Relaxed surfaces of Pr2Ir3Al (P63/mmc)

Miller indices refer to the conventional cell with roughly a = 5.7 Å, c = 8.2 Å. A slab's termination, or an adsorbate's site, needn't be the most stable one. Unless it was free, the lattice is the bulk crystal's, which may come from another functional.

A (10-10) slab (6 Al, 18 Ir and 12 Pr atoms), relaxed in r2SCAN:
36
Lattice="5.669 0 0 0 8.1531 0 0 0 28.6646" pbc="T T F"
Pr 0 4.407 7.658
Pr 0 7.823 7.658
Ir 2.834 6.115 7.851
Ir 1.364 2.038 8.833
Ir 4.305 2.038 8.833
Al 2.834 4.084 9.329
Al 2.834 8.145 9.329
Ir 1.401 6.115 10.168
Ir 4.268 6.115 10.168
Pr 0 0.478 11.077
Ir 2.834 2.038 11.133
Pr 0 3.599 11.077
Pr 2.834 4.601 12.684
Ir 0 6.115 12.668
Pr 2.834 7.629 12.684
Ir 1.408 2.038 13.52
Ir 4.26 2.038 13.52
Al 0 0 14.332
Al 0 4.077 14.332
Ir 1.408 6.115 15.144
Ir 4.26 6.115 15.144
Pr 2.834 0.524 15.98
Ir 0 2.038 15.997
Pr 2.834 3.552 15.98
Ir 2.834 6.115 17.531
Pr 0 4.554 17.588
Pr 0 7.675 17.588
Ir 1.401 2.038 18.497
Ir 4.268 2.038 18.497
Al 2.834 0.008 19.336
Al 2.834 4.069 19.336
Ir 1.364 6.115 19.832
Ir 4.305 6.115 19.832
Ir 2.834 2.038 20.814
Pr 0 0.33 21.007
Pr 0 3.746 21.007

A (10-11) slab (6 Al, 18 Ir and 12 Pr atoms), relaxed in r2SCAN with the first 14 atoms held:
36
Lattice="5.669 0 0 2.8345 9.5171 0 0 0 27.8215" pbc="T T F"
Ir 2.834 3.553 11.63
Al 2.834 0.96 11.986
Ir 5.669 7.883 12.342
Pr 5.669 4.852 12.42
Pr 2.834 9.189 13.121
Ir 1.412 2.282 13.741
Ir 4.257 2.282 13.741
Al 2.834 4.452 14.089
Ir 4.257 6.622 14.436
Ir 7.081 6.622 14.436
Pr 5.669 9.232 15.057
Ir 5.669 1.021 15.836
Pr 5.669 4.052 15.758
Al 2.834 7.944 16.192
Al 5.669 3.519 8.112
Pr 2.835 7.274 8.215
Ir 5.669 1.042 8.412
Pr 2.835 1.708 8.656
Ir 1.481 4.827 9.602
Ir 4.188 4.827 9.601
Al 5.669 6.892 9.932
Ir 4.236 9.005 10.224
Ir 7.103 9.004 10.225
Pr 5.669 2.234 10.897
Pr 2.834 6.592 11.611
Pr 2.835 2.334 16.591
Ir 2.835 5.429 16.678
Pr 5.67 6.623 17.473
Ir 4.272 9.408 17.914
Ir 7.066 9.409 17.915
Al 5.669 1.957 18.241
Ir 1.406 4.031 18.52
Ir 4.264 4.033 18.52
Pr 2.835 7.181 19.506
Ir 5.669 8.22 19.789
Pr 2.835 1.779 19.96

A (11-22) slab (10 Al, 30 Ir and 20 Pr atoms), relaxed in r2SCAN with the first 22 atoms held:
60
Lattice="9.8189 0 0 0 9.9302 0 0 0 26.3282" pbc="T T F"
Ir 6.552 3.402 11.567
Ir 8.176 8.367 11.567
Pr 1.636 4.65 12.434
Pr 3.273 9.616 12.434
Al 0 0.111 12.73
Ir 4.088 2.59 12.735
Ir 8.998 2.596 12.726
Al 4.909 5.076 12.73
Ir 0.821 7.555 12.735
Ir 5.731 7.561 12.726
Pr 6.546 0.536 13.026
Pr 8.182 5.501 13.026
Ir 1.643 1.784 13.894
Ir 3.267 6.749 13.894
Pr 6.546 3.032 14.762
Pr 8.182 7.997 14.762
Ir 4.088 0.978 15.053
Ir 8.998 0.972 15.062
Al 0 3.458 15.057
Ir 0.821 5.943 15.053
Ir 5.731 5.937 15.062
Al 4.909 8.423 15.057
Pr 3.245 2.533 7.632
Pr 1.664 7.498 7.632
Ir 5.705 0.925 8.22
Al 0.107 3.411 8.227
Pr 6.583 3.708 8.177
Ir 9.023 5.89 8.22
Al 4.803 8.376 8.227
Pr 8.146 8.674 8.177
Ir 0.804 0.951 8.3
Ir 4.106 5.916 8.3
Ir 3.164 0.01 9.276
Ir 1.745 4.975 9.276
Pr 8.154 1.274 10.099
Pr 6.574 6.239 10.099
Ir 4.102 4.125 10.318
Ir 0.807 9.09 10.318
Al 4.886 1.726 10.407
Al 0.023 6.691 10.407
Ir 8.979 4.179 10.458
Ir 5.749 9.145 10.458
Pr 1.637 2.162 10.738
Pr 3.273 7.127 10.738
Pr 3.252 3.898 15.299
Pr 1.658 8.863 15.299
Ir 6.604 0.255 16.239
Ir 8.125 5.22 16.239
Ir 5.708 4.273 17.18
Ir 9.021 9.238 17.18
Pr 1.676 1.444 17.302
Al 4.93 1.796 17.348
Ir 0.895 4.329 17.285
Pr 3.233 6.409 17.302
Al 9.799 6.761 17.348
Ir 4.015 9.294 17.285
Pr 8.147 2.806 17.89
Pr 6.581 7.771 17.89
Ir 3.285 3.574 18.142
Ir 1.625 8.539 18.142

A (21-34) slab (16 Al, 48 Ir and 32 Pr atoms), relaxed in r2SCAN with the first 39 atoms held:
96
Lattice="12.7626 0 0 5.2084 12.9574 0 0 0 27.1138" pbc="T T F"
Ir 5.878 2.805 11.443
Ir 14.864 9.293 11.437
Pr 6.884 7.734 11.558
Al 7.813 4.555 11.667
Al 10.417 11.033 11.667
Pr 8.741 1.376 11.776
Ir 9.747 6.305 11.891
Ir 5.969 12.774 11.896
Ir 12.983 11.285 12.121
Pr 12.604 4.868 12.233
Pr 12.007 8.24 12.473
Ir 11.628 1.823 12.585
Ir 5.878 0.334 12.809
Ir 14.864 6.803 12.815
Pr 15.87 11.732 12.93
Al 1.431 2.075 13.039
Al 4.035 8.553 13.039
Pr 4.964 5.374 13.148
Ir 9.747 3.815 13.269
Ir 5.969 10.303 13.263
Ir 3.997 2.326 13.493
Pr 8.827 8.866 13.605
Pr 8.23 12.239 13.845
Ir 7.851 5.822 13.957
Ir 2.101 4.333 14.182
Ir 11.087 10.802 14.187
Pr 6.884 2.774 14.303
Al 10.417 6.073 14.411
Al 13.021 12.552 14.411
Pr 13.949 9.372 14.52
Ir 9.747 1.344 14.635
Ir 5.969 7.813 14.641
Ir 12.983 6.324 14.865
Pr 17.812 12.865 14.977
Pr 12.007 3.28 15.217
Ir 4.074 9.82 15.33
Ir 2.101 1.843 15.559
Ir 11.087 8.331 15.554
Pr 3.107 6.772 15.675
Pr 3.613 5.86 8.123
Ir 4.257 0.699 8.204
Pr 1.464 0.382 8.395
Ir 2.695 2.987 8.678
Pr 8.454 6.144 8.84
Ir 6.087 7.778 8.936
Ir 9.544 1.257 9.028
Al 5.214 3.04 8.966
Al 7.881 9.52 9.069
Pr 12.159 9.578 9.251
Ir 9.589 11.351 9.288
Ir 13.63 4.861 9.374
Pr 6.748 0.225 9.536
Ir 7.796 3.16 9.499
Pr 10.828 3.617 9.886
Ir 5.852 5.246 10.029
Ir 11.665 6.746 9.998
Pr 4.65 10.148 10.099
Ir 14.808 11.803 10.276
Al 11.574 0.547 10.38
Ir 13.514 2.319 10.449
Al 14.202 7.07 10.366
Ir 9.739 8.689 10.553
Ir 3.96 7.245 10.704
Pr 3.56 0.86 10.936
Pr 3.067 4.3 11.161
Ir 7.73 10.838 11.25
Al 3.97 3.552 15.761
Al 6.613 10.088 15.752
Pr 4.952 0.361 15.853
Ir 5.931 5.356 15.943
Ir 15.075 11.804 16.078
Ir 9.321 10.267 16.192
Pr 8.793 3.87 16.273
Pr 8.165 7.27 16.547
Ir 7.898 0.91 16.727
Ir 7.294 12.374 16.896
Ir 11.149 5.876 17.016
Al 13.015 7.69 17.037
Al 10.415 1.12 17.098
Ir 14.998 9.298 17.189
Ir 5.933 2.817 17.341
Pr 12.454 11.008 17.35
Ir 12.953 1.492 17.471
Pr 13.892 4.542 17.552
Ir 4.059 4.81 17.902
Pr 5.014 7.932 17.916
Ir 11.014 3.363 18.048
Ir 7.276 9.757 18.092
Pr 4.769 11.541 18.168
Al 9.175 11.525 18.347
Al 6.636 4.968 18.363
Ir 5.755 0.336 18.501
Pr 3.245 1.85 18.56
Pr 10.239 8.172 18.643
Ir 9.109 5.206 18.677
Pr 8.193 2.243 19.28

A (20-25) slab (16 Al, 48 Ir and 32 Pr atoms), relaxed in r2SCAN with the first 37 atoms held:
96
Lattice="5.669 0 0 2.8345 29.4697 0 0 0 26.6453" pbc="T T F"
Al 5.669 27.636 11.285
Ir 4.257 23.103 11.849
Ir 7.081 23.103 11.849
Pr 2.834 25.986 11.759
Ir 2.834 8.36 11.855
Pr 5.669 20.214 11.943
Al 5.669 4.511 11.964
Pr 2.834 18.278 11.986
Ir 2.834 0.662 12.074
Ir 4.246 15.389 12.079
Ir 7.092 15.389 12.079
Pr 5.669 12.506 12.17
Al 2.834 10.856 12.644
Pr 5.669 9.206 13.118
Ir 1.423 6.323 13.208
Ir 4.246 6.323 13.208
Ir 2.834 21.05 13.213
Pr 5.669 1.498 13.344
Pr 2.834 3.435 13.301
Al 5.669 17.201 13.323
Ir 2.834 13.353 13.432
Ir 4.246 28.079 13.438
Ir 7.092 28.079 13.438
Pr 5.669 25.196 13.528
Al 2.834 23.546 14.002
Pr 5.669 21.897 14.476
Ir 5.669 4.271 14.571
Ir 4.246 19.013 14.566
Ir 7.092 19.013 14.566
Al 2.834 0.422 14.681
Pr 5.669 14.188 14.702
Pr 2.834 16.125 14.66
Ir 1.412 11.3 14.796
Ir 4.257 11.3 14.796
Ir 2.834 26.043 14.791
Pr 2.834 8.417 14.886
Al 5.669 6.767 15.36
Pr 2.834 4.196 7.803
Pr 5.669 9.763 7.963
Ir 2.834 29.247 8.123
Ir 1.364 6.707 8.253
Ir 4.305 6.707 8.253
Pr 2.834 0.338 8.699
Al 5.669 2.216 8.686
Pr 2.834 24.679 8.922
Ir 5.669 4.685 9.318
Al 2.834 8.506 9.288
Pr 2.834 16.73 9.274
Pr 5.669 22.251 9.258
Ir 4.243 27.155 9.283
Ir 7.095 27.155 9.283
Ir 5.669 12.515 9.388
Ir 4.256 19.425 9.59
Ir 7.082 19.425 9.59
Pr 2.834 12.948 10.004
Al 5.669 14.943 10.038
Ir 1.412 10.318 10.44
Ir 4.257 10.318 10.44
Ir 5.669 25.061 10.379
Pr 5.669 7.54 10.635
Ir 5.669 17.405 10.588
Ir 1.525 2.693 10.655
Ir 4.144 2.693 10.655
Pr 2.834 5.554 10.666
Al 2.834 21.277 10.674
Pr 2.834 29.331 10.866
Pr 2.834 5.014 15.776
Ir 1.313 2.236 15.986
Ir 4.356 2.236 15.986
Al 2.834 13.134 15.972
Pr 5.669 26.86 16.014
Pr 2.834 28.845 15.974
Ir 5.669 9.346 16.1
Ir 5.669 16.998 16.057
Ir 4.255 24.081 16.201
Ir 7.083 24.081 16.201
Al 5.669 19.46 16.609
Pr 2.834 21.45 16.632
Ir 4.248 14.985 17.064
Ir 7.089 14.985 17.064
Ir 2.834 0.227 17.332
Ir 5.669 21.887 17.26
Ir 1.513 7.224 17.421
Ir 4.156 7.224 17.421
Pr 2.834 17.689 17.372
Al 2.834 25.891 17.358
Pr 5.669 12.238 17.45
Pr 2.834 9.948 17.576
Al 2.834 2.677 17.964
Pr 5.669 4.608 17.952
Ir 4.302 27.684 18.396
Ir 7.036 27.684 18.396
Ir 2.834 5.113 18.523
Al 5.669 8.793 18.525
Pr 5.669 24.62 18.682
Pr 5.669 0.739 18.831

A (21-31) slab (12 Al, 36 Ir and 24 Pr atoms), relaxed in r2SCAN with the first 28 atoms held:
72
Lattice="9.9302 0 0 1.8395 12.6293 0 0 0 26.2699" pbc="T T F"
Pr 5.501 6.069 11.212
Ir 10.902 8.262 11.253
Al 6.805 10.721 11.399
Ir 0.868 0.551 11.545
Pr 6.269 2.744 11.585
Pr 7.997 7.668 11.887
Ir 3.402 4.091 12.147
Ir 9.29 10.397 12.154
Al 8.312 0.236 12.303
Ir 9.173 2.703 12.453
Ir 5.131 9.01 12.46
Pr 10.466 5.433 12.72
Pr 2.265 10.357 13.021
Ir 7.666 12.55 13.062
Al 1.729 2.38 13.208
Ir 7.561 4.839 13.354
Pr 3.032 7.032 13.395
Pr 4.761 11.956 13.696
Ir 4.215 2.056 13.963
Ir 10.096 8.379 13.956
Al 5.076 4.524 14.113
Ir 9.986 0.669 14.269
Ir 5.937 6.992 14.262
Pr 7.23 9.721 14.529
Pr 7.119 2.016 14.831
Ir 2.59 4.209 14.871
Al 8.423 6.668 15.017
Ir 4.325 9.128 15.163
Al 3.476 2.134 7.992
Pr 4.212 6.676 8.015
Ir 8.96 4.582 8.198
Pr 5.726 11.385 8.299
Al 6.561 4.185 8.684
Ir 1.712 8.259 8.713
Ir 5.771 1.711 8.804
Ir 1.793 0.615 9
Ir 7.45 6.654 9.046
Pr 8.76 9.37 8.981
Pr 8.645 1.755 9.073
Ir 4.221 4.015 9.456
Al 10.05 6.471 9.523
Pr 11.492 11.046 9.632
Ir 5.956 8.765 9.755
Pr 1.297 3.483 9.936
Ir 8.443 12.358 10.249
Ir 2.571 6.14 10.39
Al 3.512 8.622 10.468
Ir 8.353 4.652 10.728
Ir 4.305 11.052 10.737
Pr 3.769 1.143 11
Pr 9.723 11.311 15.15
Pr 9.646 3.597 15.494
Ir 1.008 6.353 15.628
Ir 4.977 0.1 15.674
Al 1.808 8.776 15.938
Ir 2.731 11.249 16.023
Ir 6.833 5.019 16.17
Pr 2.034 1.272 16.69
Ir 9.301 8.585 16.669
Ir 9.044 0.679 16.838
Pr 3.792 6.367 16.782
Al 5.186 10.922 16.881
Pr 4.796 2.985 17.31
Ir 1.9 4.262 17.349
Pr 6.513 7.997 17.446
Ir 7.775 10.693 17.351
Ir 7.628 2.897 17.536
Al 6.762 0.475 17.734
Ir 3.597 9.149 17.705
Pr 9.57 5.988 18.076
Ir 4.352 0.192 18.204
Pr 10.952 10.666 18.369

A (21-32) slab (14 Al, 42 Ir and 28 Pr atoms), relaxed in r2SCAN:
84
Lattice="9.9302 0 0 -3.4576 13.5302 0 0 0 27.2484" pbc="T T F"
Pr 5.608 3.073 7.816
Pr 2.668 10.152 8.099
Ir 2.291 13.521 8.218
Ir -0.98 6.979 8.353
Al 6.523 6.29 8.589
Ir 4.81 8.278 8.556
Al 4.695 13.241 8.69
Pr 0.716 1.989 8.796
Pr -2.362 9.312 8.933
Ir 8.129 4.427 9.021
Ir 4.2 5.681 9.318
Pr 0.093 11.95 9.285
Ir -2.91 12.674 9.33
Pr 1.277 5.458 9.551
Ir 0.631 8.581 9.627
Ir 7.416 1.864 9.754
Ir 3.351 3.267 9.967
Al 4.846 1.233 10.263
Al 3.096 7.973 10.301
Pr 5.179 10.588 10.613
Ir 3.027 12.739 10.604
Ir 2.38 0.622 10.858
Ir 5.653 7.402 10.945
Pr 6.085 4.213 11.111
Pr -1.346 6.623 11.172
Ir 9.061 3.398 11.266
Ir 2.264 10.236 11.269
Ir -1.885 11.569 11.615
Pr 9.366 0.295 11.668
Al -0.209 9.638 11.818
Al 1.534 2.85 11.85
Ir 1.463 7.62 12.187
Pr 3.527 5.427 12.332
Ir 7.239 9.035 12.415
Ir 3.998 2.217 12.526
Pr 0.967 12.566 12.704
Pr 6.863 1.435 12.905
Ir 0.644 5.024 12.98
Ir 3.87 11.797 13.094
Pr 4.307 8.647 13.279
Ir 6.406 6.405 13.362
Al 8.091 4.443 13.624
Al 6.362 11.208 13.624
Ir -0.154 2.481 13.886
Pr 1.944 0.239 13.969
Ir -1.076 10.619 14.155
Ir 5.607 3.862 14.268
Pr -0.612 7.451 14.343
Pr 1.826 9.85 14.544
Ir 2.254 6.668 14.723
Ir 5.485 13.381 14.833
Pr 2.724 3.458 14.916
Ir 4.788 1.266 15.062
Al 4.718 6.036 15.398
Al 3.003 12.778 15.43
Pr 6.815 8.591 15.58
Ir 4.679 10.847 15.633
Ir 7.121 5.487 15.983
Ir 0.53 12.179 15.98
Pr 7.597 2.263 16.076
Pr 0.166 4.673 16.137
Ir 0.598 1.484 16.303
Ir 3.871 8.264 16.39
Ir -0.234 9.677 16.644
Pr -2.385 11.827 16.635
Al 3.155 0.912 16.948
Al 1.406 7.652 16.986
Ir 2.901 5.619 17.281
Ir -1.165 7.021 17.494
Ir 5.62 0.305 17.621
Pr 4.975 3.428 17.697
Ir 2.051 3.205 17.93
Ir 5.703 9.742 17.918
Pr 2.701 10.466 17.963
Ir 8.052 4.458 18.228
Pr 5.156 13.103 18.315
Pr 5.536 6.896 18.452
Al -1.901 9.175 18.558
Ir 1.441 0.607 18.692
Al -0.272 2.595 18.66
Ir 7.231 1.906 18.895
Ir 0.503 8.895 19.03
Pr 0.125 12.264 19.149
Pr 0.644 5.812 19.433

A (11-24) slab (14 Al, 42 Ir and 28 Pr atoms), relaxed in r2SCAN:
84
Lattice="9.8189 0 0 0 13.965 0 0 0 27.1374" pbc="T T F"
Pr 1.777 6.717 8.105
Pr 8.042 13.699 8.105
Ir 3.905 4.874 8.152
Ir 5.914 11.856 8.152
Al 4.979 0.112 8.8
Pr 1.778 0.559 8.806
Al 4.84 7.095 8.8
Pr 8.041 7.542 8.806
Ir 1.658 3.529 8.851
Ir 8.161 10.511 8.851
Ir 9.14 2.345 9.545
Ir 3.992 2.396 9.471
Pr 6.522 4.144 9.465
Ir 0.679 9.328 9.545
Ir 5.827 9.378 9.471
Pr 3.297 11.127 9.465
Ir 6.614 1.279 10.265
Al 0.017 4.76 10.26
Ir 3.205 8.261 10.265
Al 9.802 11.743 10.26
Pr 3.276 5.135 10.825
Pr 6.543 12.118 10.825
Ir 9.075 0.109 10.98
Ir 0.744 7.092 10.98
Ir 4.01 0.06 11.101
Ir 5.809 7.042 11.101
Pr 1.655 2.153 11.546
Pr 8.164 9.136 11.546
Ir 8.148 5.932 11.743
Ir 1.671 12.914 11.743
Al 4.927 2.429 11.91
Al 4.892 9.412 11.91
Pr 8.174 2.818 12.298
Pr 1.645 9.801 12.298
Ir 5.74 4.78 12.676
Ir 4.079 11.762 12.676
Ir 0.773 4.807 12.771
Ir 9.046 11.789 12.771
Pr 3.245 6.925 13.215
Pr 6.574 13.907 13.215
Al 0 0.157 13.569
Ir 3.269 3.649 13.569
Al 0 7.14 13.569
Ir 6.55 10.631 13.569
Pr 3.245 0.372 13.922
Pr 6.574 7.355 13.922
Ir 0.773 2.491 14.366
Ir 9.046 9.473 14.366
Ir 5.74 2.518 14.461
Ir 4.079 9.5 14.461
Pr 8.174 4.479 14.839
Pr 1.645 11.462 14.839
Al 4.927 4.868 15.227
Al 4.892 11.85 15.227
Ir 8.148 1.365 15.394
Ir 1.671 8.348 15.394
Pr 1.655 5.144 15.592
Pr 8.164 12.127 15.592
Ir 5.809 0.255 16.037
Ir 4.01 7.237 16.037
Ir 0.744 0.205 16.157
Ir 9.075 7.188 16.157
Pr 3.276 2.162 16.312
Pr 6.543 9.144 16.312
Al 0.017 2.537 16.878
Ir 6.614 6.019 16.873
Al 9.802 9.52 16.878
Ir 3.205 13.001 16.873
Ir 9.14 4.952 17.593
Ir 0.679 11.934 17.593
Pr 6.522 3.153 17.672
Ir 3.992 4.902 17.666
Pr 3.297 10.136 17.672
Ir 5.827 11.884 17.666
Al 4.84 0.203 18.338
Ir 1.658 3.768 18.286
Pr 1.778 6.738 18.332
Al 4.979 7.185 18.338
Ir 8.161 10.751 18.286
Pr 8.041 13.721 18.332
Pr 1.777 0.58 19.032
Ir 3.905 2.423 18.985
Pr 8.042 7.563 19.032
Ir 5.914 9.406 18.985
